Relaxed crystal structures

KTaTe2 (P63/mmc), relaxed in r2SCAN+rVV10:
{"group": "P6_3/mmc", "cell": {"a": 3.82, "c": 17.424}, "sites": [["K", "2a", 0, 0, 0], ["Ta", "2b", 0, 0, 0.25], ["Te", "4f", "1/3", "2/3", 0.1501]]}

KNbTe2 (P63/mmc), relaxed in r2SCANh:
{"group": "P6_3/mmc", "cell": {"a": 3.854, "c": 17.47}, "sites": [["K", "2a", 0, 0, 0], ["Nb", "2b", 0, 0, 0.25], ["Te", "4f", "1/3", "2/3", 0.1506]]}

RbNbTe2 (P63/mmc), relaxed in r2SCAN+rVV10:
{"group": "P6_3/mmc", "cell": {"a": 3.861, "c": 18.045}, "sites": [["Rb", "2a", 0, 0, 0], ["Nb", "2b", 0, 0, 0.25], ["Te", "4f", "1/3", "2/3", 0.1537]]}

NaTaTe2 (P63/mmc), relaxed in r2SCAN+rVV10:
{"group": "P6_3/mmc", "cell": {"a": 3.778, "c": 16.053}, "sites": [["Na", "2a", 0, 0, 0], ["Ta", "2b", 0, 0, 0.25], ["Te", "4f", "1/3", "2/3", 0.1405]]}

BaHfTe2 (P63/mmc), relaxed in r2SCAN+rVV10:
{"group": "P6_3/mmc", "cell": {"a": 4.057, "c": 17.195}, "sites": [["Ba", "2a", 0, 0, 0], ["Hf", "2b", 0, 0, 0.25], ["Te", "4f", "1/3", "2/3", 0.1471]]}

NaTaTe2 (P63/mmc), relaxed in r2SCAN:
{"group": "P6_3/mmc", "cell": {"a": 3.793, "c": 16.252}, "sites": [["Na", "2a", 0, 0, 0], ["Ta", "2d", "1/3", "2/3", 0.75], ["Te", "4f", "1/3", "2/3", 0.1416]]}

NaTaTe2 (P21/m), relaxed in r2SCAN+rVV10:
{"group": "P2_1/m", "cell": {"a": 6.648, "b": 3.763, "c": 8.281, "beta": 105.89}, "sites": [["Na", "2e", 0.7045, 0.25, 0.4849], ["Ta", "2e", 0.1771, 0.25, -0.0084], ["Te", "2e", 1.0003, 0.25, 0.2564], ["Te", "2e", 0.5183, 0.25, 0.8186]]}

NaTaTe2 (P21/m), relaxed in r2SCAN+rVV10:
{"group": "P2_1/m", "cell": {"a": 6.664, "b": 3.759, "c": 7.959, "beta": 90.35}, "sites": [["Na", "2e", 0.2829, 0.25, 0.4754], ["Ta", "2e", 0.1808, 0.25, 0.9947], ["Te", "2e", 0.9062, 0.25, 0.2546], ["Te", "2e", 0.5744, 0.25, 0.8183]]}

NaTaTe2 (P31m), relaxed in r2SCAN+rVV10:
{"group": "P31m", "cell": {"a": 6.8, "c": 7.768}, "sites": [["Na", "3c", 0.3587, 0, 0.5], ["Ta", "3c", 0.2572, 0, 0.0116], ["Te", "1a", 0, 0, 0.2794], ["Te", "2b", "1/3", "2/3", 0.2021], ["Te", "3c", 0.6504, 0, 0.7908]]}
